Relaxed structures from a DFT study of the step O-H* + HfCl4 → O-HfCl3* + HCl on hydroxylated monoclinic HfO2(-111), with 2.3 terminal OH and 2.3 bridging OH per nm²

They can include metastable forms, forms that only their symmetry keeps from distorting, and reference structures, such as a clean host or a free molecule. Many lattices were held, and may come from another functional. Learned potentials proposed many of the starting structures, and made any amorphous part.

A slab (3 Cl, 11 H, 37 Hf and 78 O atoms), relaxed in r2SCAN+rVV10 with the first 45 atoms held:
129
Lattice="11.8704 0 0 -4.9449 11.0328 0 0 0 23" pbc="T T F"
H 5.751 0.775 4.754
H 0.148 4.439 4.75
H 6.411 8.122 4.751
O 6.536 0.742 5.306
O 0.933 4.409 5.303
O 7.196 8.091 5.304
H 7.313 2.317 5.539
H 1.708 5.995 5.537
H -3.897 9.674 5.537
O 7.827 3.063 5.944
O 2.221 6.74 5.943
O -3.384 10.418 5.944
O 10.59 0.437 6.467
O 4.985 4.115 6.467
O -0.62 7.793 6.467
O 4.18 0.523 6.641
O -1.425 4.201 6.641
O 4.84 7.878 6.641
Hf 9.5 2.307 7.013
Hf 3.895 5.984 7.013
Hf -1.71 9.662 7.013
O 1.743 1.992 7.059
O 8.008 5.67 7.058
O 2.403 9.348 7.057
Hf 6.26 0.164 7.235
Hf 3.756 2.563 7.218
Hf 0.655 3.841 7.234
Hf -1.849 6.241 7.217
Hf 6.92 7.519 7.234
Hf 4.416 9.918 7.217
O 8.253 0.694 7.278
O 2.648 4.372 7.278
O -2.957 8.05 7.277
Hf 0.508 0.409 7.537
Hf 6.774 4.087 7.537
Hf 1.168 7.764 7.537
O 5.817 2.116 7.938
O 0.213 5.793 7.937
O 6.478 9.47 7.937
O -0.556 2.245 8.128
O 5.71 5.923 8.128
O 0.104 9.6 8.128
O 8.502 3.201 8.478
O 2.897 6.879 8.478
O -2.708 10.556 8.478
O 3.711 2.784 9.199
O -1.896 6.455 9.178
O 4.352 10.122 9.182
O 6.61 0.167 9.545
O 1.024 3.829 9.55
O 7.269 7.501 9.517
O 0.202 0.301 9.684
O 6.471 3.968 9.695
O 0.871 7.663 9.691
Hf -0.098 5.657 10.04
Hf 6.15 9.326 10.033
Hf 5.471 1.992 10.068
O 4.214 0.41 10.345
Hf -0.268 2.286 10.28
O -1.385 4.096 10.318
Hf 5.995 5.956 10.292
Hf 0.396 9.646 10.308
O 9.613 1.687 10.434
O 4.881 7.768 10.352
O -1.574 9.039 10.449
Hf 8.517 3.508 10.486
O 4.028 5.355 10.46
Hf 2.903 7.184 10.515
Hf -2.704 10.845 10.496
Hf 8.358 0.105 10.729
Hf -2.851 7.473 10.717
Hf 2.778 3.787 10.779
O 1.769 1.792 11.098
O 8.032 5.482 11.078
O 2.419 9.165 11.121
O -3.983 9.291 11.224
O 7.229 1.949 11.301
O 1.639 5.64 11.257
O -1.063 6.67 11.579
O 5.2 10.357 11.579
O 4.561 2.924 11.686
O -0.274 2.587 12.294
O 5.994 6.247 12.314
O 0.419 10.008 12.346
O 8.848 3.562 12.632
O -2.458 10.832 12.645
O 3.194 7.235 12.679
O 8.039 0.009 12.847
O -3.19 7.327 12.808
O 2.423 3.695 12.852
Hf 1.444 1.69 13.222
Hf 7.735 5.389 13.234
Hf 2.109 9.089 13.32
Hf 7.677 1.985 13.448
O 6.245 8.751 13.446
O 0.004 5.092 13.474
Hf 1.995 5.634 13.549
Hf -1.115 6.883 13.539
Hf -3.65 9.267 13.53
Hf 5.16 10.564 13.539
O 6.532 3.774 13.606
O 0.228 0.097 13.736
Hf 4.494 3.267 13.712
O 0.891 7.476 13.743
Hf -1.229 3.513 13.776
Hf 4.999 7.165 13.781
Hf -0.718 10.76 13.806
O 5.699 1.394 14.009
O 3.257 1.641 14.107
O 9.692 1.591 14.073
O 4.064 5.288 14.141
O -1.552 8.886 14.058
O -2.337 5.342 14.309
O 3.939 9.038 14.328
O 0.423 2.727 14.824
O 6.688 6.392 14.822
O 1.159 10.12 14.893
H 0.95 3.475 15.228
H 7.206 7.121 15.257
O 1.711 4.997 15.459
O 7.97 8.691 15.45
O 7.69 1.771 15.583
H 8.556 1.649 15.985
H 2.471 4.937 16.046
Hf 6.023 0.693 16.081
H -3.162 8.76 16.063
Cl 4.931 3.002 16.389
Cl -1.256 10.89 16.43
Cl 7.054 0.013 18.08

A slab (3 Cl, 11 H, 37 Hf and 78 O atoms), relaxed in rev-vdW-DF2 with the first 45 atoms held:
129
Lattice="11.8704 0 0 -4.9449 11.0328 0 0 0 23" pbc="T T F"
H 5.751 0.775 4.754
H 0.148 4.439 4.75
H 6.411 8.122 4.751
O 6.536 0.742 5.306
O 0.933 4.409 5.303
O 7.196 8.091 5.304
H 7.313 2.317 5.539
H 1.708 5.995 5.537
H -3.897 9.674 5.537
O 7.827 3.063 5.944
O 2.221 6.74 5.943
O -3.384 10.418 5.944
O 10.59 0.437 6.467
O 4.985 4.115 6.467
O -0.62 7.793 6.467
O 4.18 0.523 6.641
O -1.425 4.201 6.641
O 4.84 7.878 6.641
Hf 9.5 2.307 7.013
Hf 3.895 5.984 7.013
Hf -1.71 9.662 7.013
O 1.743 1.992 7.059
O 8.008 5.67 7.058
O 2.403 9.348 7.057
Hf 6.26 0.164 7.235
Hf 3.756 2.563 7.218
Hf 0.655 3.841 7.234
Hf -1.849 6.241 7.217
Hf 6.92 7.519 7.234
Hf 4.416 9.918 7.217
O 8.253 0.694 7.278
O 2.648 4.372 7.278
O -2.957 8.05 7.277
Hf 0.508 0.409 7.537
Hf 6.774 4.087 7.537
Hf 1.168 7.764 7.537
O 5.817 2.116 7.938
O 0.213 5.793 7.937
O 6.478 9.47 7.937
O -0.556 2.245 8.128
O 5.71 5.923 8.128
O 0.104 9.6 8.128
O 8.502 3.201 8.478
O 2.897 6.879 8.478
O -2.708 10.556 8.478
O 3.706 2.785 9.213
O -1.9 6.455 9.191
O 4.348 10.121 9.195
O 7.274 7.502 9.53
O 6.614 0.168 9.559
O 1.028 3.83 9.564
O 0.201 0.297 9.699
O 6.47 3.964 9.711
O 0.87 7.659 9.706
Hf 6.15 9.325 10.046
Hf 5.47 1.991 10.085
Hf -0.099 5.657 10.054
Hf -0.265 2.286 10.302
O -1.389 4.095 10.337
Hf 5.998 5.957 10.316
Hf 0.399 9.646 10.331
O 4.21 0.408 10.364
O 9.612 1.682 10.448
O 4.877 7.766 10.37
Hf 8.511 3.5 10.505
O 4.028 5.349 10.477
Hf 2.897 7.177 10.533
O -1.574 9.034 10.466
Hf -2.71 10.838 10.514
Hf -2.852 7.467 10.749
Hf 8.357 0.1 10.76
Hf 2.777 3.781 10.812
O 1.766 1.788 11.129
O 8.03 5.479 11.109
O 2.417 9.161 11.151
O 7.224 1.941 11.338
O 1.634 5.632 11.293
O -3.988 9.284 11.261
O -1.059 6.665 11.615
O 5.205 10.352 11.613
O 4.561 2.914 11.723
O -0.284 2.579 12.33
O 5.984 6.24 12.351
O 0.412 10.003 12.384
O 8.849 3.556 12.667
O 3.195 7.229 12.715
O -2.452 10.827 12.679
O 2.421 3.687 12.898
O -3.19 7.32 12.853
O 3.091 11.031 12.89
Hf 1.441 1.682 13.266
Hf 7.732 5.381 13.28
Hf 2.108 9.08 13.366
Hf 7.674 1.977 13.501
O 0.004 5.081 13.517
O 6.247 8.74 13.489
Hf 1.995 5.628 13.606
Hf -1.119 6.872 13.587
Hf -3.647 9.262 13.587
Hf 5.158 10.552 13.585
O 6.526 3.767 13.66
O 0.228 0.089 13.796
Hf 4.488 3.255 13.764
Hf -1.232 3.501 13.834
Hf 4.998 7.153 13.841
O 0.889 7.47 13.803
Hf -0.715 10.755 13.865
O 5.695 1.386 14.065
O 9.689 1.579 14.134
O -1.555 8.879 14.128
O 3.247 1.63 14.181
O 4.059 5.279 14.211
O -2.34 5.331 14.375
O 3.937 9.027 14.395
O 0.424 2.717 14.885
O 6.691 6.383 14.883
O 1.163 10.11 14.955
H 0.955 3.479 15.296
H 7.215 7.126 15.321
O 1.698 4.985 15.526
O 7.956 8.676 15.517
O 7.691 1.774 15.651
H 8.572 1.647 16.046
H 2.461 4.923 16.126
H -3.173 8.738 16.143
Hf 6.024 0.68 16.163
Cl 4.927 2.992 16.455
Cl -1.256 10.88 16.51
Cl 2.122 11.021 18.159

A slab (3 Cl, 11 H, 37 Hf and 78 O atoms), relaxed in PBEsol with the first 45 atoms held:
129
Lattice="11.8704 0 0 -4.9449 11.0328 0 0 0 23" pbc="T T F"
H 5.751 0.775 4.754
H 0.148 4.439 4.75
H 6.411 8.122 4.751
O 6.536 0.742 5.306
O 0.933 4.409 5.303
O 7.196 8.091 5.304
H 7.313 2.317 5.539
H 1.708 5.995 5.537
H -3.897 9.674 5.537
O 7.827 3.063 5.944
O 2.221 6.74 5.943
O -3.384 10.418 5.944
O 10.59 0.437 6.467
O 4.985 4.115 6.467
O -0.62 7.793 6.467
O 4.18 0.523 6.641
O -1.425 4.201 6.641
O 4.84 7.878 6.641
Hf 9.5 2.307 7.013
Hf 3.895 5.984 7.013
Hf -1.71 9.662 7.013
O 1.743 1.992 7.059
O 8.008 5.67 7.058
O 2.403 9.348 7.057
Hf 6.26 0.164 7.235
Hf 3.756 2.563 7.218
Hf 0.655 3.841 7.234
Hf -1.849 6.241 7.217
Hf 6.92 7.519 7.234
Hf 4.416 9.918 7.217
O 8.253 0.694 7.278
O 2.648 4.372 7.278
O -2.957 8.05 7.277
Hf 0.508 0.409 7.537
Hf 6.774 4.087 7.537
Hf 1.168 7.764 7.537
O 5.817 2.116 7.938
O 0.213 5.793 7.937
O 6.478 9.47 7.937
O -0.556 2.245 8.128
O 5.71 5.923 8.128
O 0.104 9.6 8.128
O 8.502 3.201 8.478
O 2.897 6.879 8.478
O -2.708 10.556 8.478
O 3.712 2.787 9.199
O -1.894 6.458 9.178
O 4.355 10.128 9.182
O 6.609 0.168 9.547
O 7.27 7.505 9.518
O 1.025 3.833 9.55
O 0.205 0.301 9.683
O 6.473 3.97 9.692
O 0.874 7.663 9.691
Hf -0.099 5.653 10.035
Hf 6.148 9.323 10.027
Hf 5.471 1.989 10.064
O 4.211 0.41 10.345
Hf -0.263 2.29 10.279
O -1.388 4.096 10.312
Hf 5.998 5.96 10.292
O 4.877 7.768 10.343
Hf 0.399 9.649 10.311
O 9.616 1.69 10.441
Hf 8.512 3.507 10.489
O 4.028 5.359 10.462
Hf 2.899 7.183 10.516
O -1.574 9.042 10.453
Hf -2.709 10.846 10.499
Hf 8.359 0.112 10.734
Hf -2.85 7.477 10.72
Hf 2.782 3.789 10.783
O 1.762 1.794 11.103
O 8.026 5.483 11.083
O 2.416 9.167 11.125
O -3.985 9.29 11.23
O 7.229 1.95 11.3
O 1.638 5.637 11.263
O -1.062 6.668 11.576
O 5.199 10.352 11.576
O 4.561 2.923 11.682
O -0.277 2.598 12.294
O 5.989 6.258 12.313
O 0.414 10.003 12.352
O 8.845 3.562 12.637
O -2.458 10.835 12.649
O 3.191 7.235 12.681
O 8.042 0.013 12.847
O -3.185 7.331 12.805
O 2.429 3.696 12.851
Hf 1.436 1.694 13.231
Hf 7.73 5.394 13.24
Hf 2.107 9.086 13.319
Hf 7.677 1.99 13.453
O 0.006 5.1 13.486
Hf 1.998 5.635 13.544
Hf -1.118 6.882 13.536
O 6.246 8.759 13.458
Hf -3.648 9.271 13.524
Hf 5.157 10.562 13.535
O 6.526 3.778 13.609
O 0.227 0.097 13.747
Hf 4.49 3.265 13.711
Hf -1.225 3.514 13.784
Hf 5.004 7.164 13.79
O 0.892 7.474 13.757
Hf -0.718 10.762 13.817
O 5.696 1.4 14.007
O 3.256 1.641 14.111
O 9.691 1.592 14.088
O -1.559 8.889 14.073
O 4.059 5.291 14.155
O -2.335 5.347 14.305
O 3.939 9.039 14.324
O 0.432 2.747 14.815
O 6.698 6.412 14.815
O 1.166 10.125 14.893
H 0.976 3.543 15.198
H 7.231 7.188 15.224
O 1.706 4.919 15.441
O 7.96 8.624 15.434
O 7.694 1.776 15.585
H 8.591 1.631 15.936
H 2.49 4.819 16.01
H -3.148 8.657 16.038
Hf 6.027 0.699 16.081
Cl 4.925 2.989 16.379
Cl -1.243 10.899 16.426
Cl 7.028 0.027 18.092
